Relaxed structures from a DFT study of the reaction BH2* → BH* + H* (decomposition of an adsorbed fragment; the group's H moves to a surface Ge atom that is three or more bonds from its site, and its B atom bonds to a surface Ge atom that is two bonds from its site) at the two atoms of one dimer (Ge-BH2 and Ge-H) on otherwise clean Ge(001)-2×1, strained by −1.5% in its plane

They can include metastable forms and reference structures, such as a clean host or a free molecule. Learned potentials proposed many of the starting structures, and made any amorphous part.

A slab (BGe112H35), relaxed in r2SCAN+rVV10 with the first 64 atoms held:
148
Lattice="15.761 0 0 0 15.761 0 0 0 25" pbc="T T F"
H 1.97 0.81 6
H 5.91 0.81 6
H 9.851 0.81 6
H 13.791 0.81 6
H 1.97 3.13 6
H 5.91 3.13 6
H 9.851 3.13 6
H 13.791 3.13 6
H 1.97 4.751 6
H 5.91 4.751 6
H 9.851 4.751 6
H 13.791 4.751 6
H 1.97 7.07 6
H 5.91 7.07 6
H 9.851 7.07 6
H 13.791 7.07 6
H 1.97 8.691 6
H 5.91 8.691 6
H 9.851 8.691 6
H 13.791 8.691 6
H 1.97 11.01 6
H 5.91 11.01 6
H 9.851 11.01 6
H 13.791 11.01 6
H 1.97 12.631 6
H 5.91 12.631 6
H 9.851 12.631 6
H 13.791 12.631 6
H 1.97 14.951 6
H 5.91 14.951 6
H 9.851 14.951 6
H 13.791 14.951 6
Ge 1.97 1.97 7.013
Ge 5.91 1.97 7.013
Ge 9.851 1.97 7.013
Ge 13.791 1.97 7.013
Ge 1.97 5.91 7.013
Ge 5.91 5.91 7.013
Ge 9.851 5.91 7.013
Ge 13.791 5.91 7.013
Ge 1.97 9.851 7.013
Ge 5.91 9.851 7.013
Ge 9.851 9.851 7.013
Ge 13.791 9.851 7.013
Ge 1.97 13.791 7.013
Ge 5.91 13.791 7.013
Ge 9.851 13.791 7.013
Ge 13.791 13.791 7.013
Ge 0 1.97 8.442
Ge 3.94 1.97 8.442
Ge 7.88 1.97 8.442
Ge 11.821 1.97 8.442
Ge 0 5.91 8.442
Ge 3.94 5.91 8.442
Ge 7.88 5.91 8.442
Ge 11.821 5.91 8.442
Ge 0 9.851 8.442
Ge 3.94 9.851 8.442
Ge 7.88 9.851 8.442
Ge 11.821 9.851 8.442
Ge 0 13.791 8.442
Ge 3.94 13.791 8.442
Ge 7.88 13.791 8.442
Ge 11.821 13.791 8.442
Ge 15.705 0.001 9.869
Ge 3.998 3.944 9.88
Ge 7.86 3.941 9.87
Ge 11.853 3.946 9.884
Ge 15.737 3.94 9.868
Ge 3.943 7.871 9.85
Ge 7.831 7.88 9.865
Ge 11.847 7.869 9.855
Ge 15.72 7.877 9.862
Ge 3.981 11.831 9.854
Ge 7.863 11.823 9.86
Ge 11.879 11.83 9.854
Ge 15.754 11.825 9.859
Ge 3.969 15.757 9.88
Ge 7.828 15.759 9.879
Ge 11.82 15.755 9.88
Ge 1.947 0.003 11.213
Ge 1.984 3.948 11.213
Ge 9.846 3.957 11.247
Ge 9.846 7.845 11.195
Ge 1.951 7.879 11.217
Ge 1.99 11.816 11.216
Ge 9.882 11.84 11.19
Ge 5.87 7.858 11.343
Ge 5.917 11.845 11.346
Ge 9.815 15.731 11.254
Ge 13.762 0.01 11.379
Ge 13.805 3.941 11.384
Ge 5.948 3.95 11.403
Ge 13.783 7.864 11.361
Ge 13.822 11.836 11.355
Ge 5.901 15.75 11.413
Ge 9.987 9.847 12.518
Ge 1.973 1.975 12.618
Ge 9.844 1.966 12.628
Ge 2.007 5.912 12.616
Ge 2.05 9.848 12.613
Ge 1.97 13.79 12.618
Ge 9.836 5.924 12.674
Ge 5.847 9.851 12.743
Ge 9.776 13.748 12.672
Ge 13.846 9.854 12.793
Ge 13.81 13.795 12.842
Ge 5.918 1.975 12.873
Ge 13.785 1.973 12.866
Ge 5.892 5.931 12.884
Ge 13.751 5.91 12.859
Ge 5.933 13.767 12.897
Ge 7.998 9.847 13.834
Ge 11.811 9.856 14.128
Ge 0.079 1.828 14.219
Ge 7.968 1.856 14.238
Ge 3.863 2.11 14.223
Ge 11.736 2.127 14.231
Ge 3.837 5.81 14.223
Ge 11.701 5.826 14.234
Ge 0.068 5.961 14.172
Ge 0.114 9.812 14.16
Ge 3.884 9.952 14.221
Ge 3.864 13.653 14.216
Ge 11.747 13.764 14.179
Ge 0.082 13.941 14.228
Ge 7.924 6.091 14.303
Ge 7.958 13.786 14.339
Ge 2.968 -0.001 15.019
Ge 10.786 0.049 15.049
Ge 1.02 3.906 15.033
Ge 1.045 11.868 15.033
Ge 8.896 3.97 15.087
Ge 3.34 7.885 15.404
Ge 11.179 7.9 15.405
Ge 11.091 11.776 15.435
Ge 0.826 7.885 15.487
Ge 8.704 8.088 15.603
Ge 8.604 11.664 15.552
Ge 0.591 0.008 15.864
Ge 3.39 3.955 15.861
Ge 11.282 3.971 15.868
Ge 3.422 11.808 15.855
Ge 8.424 15.745 15.887
B 7.736 9.857 15.993
H 6.561 9.826 16.21
H 11.748 7.957 16.834
H 3.845 7.886 16.858
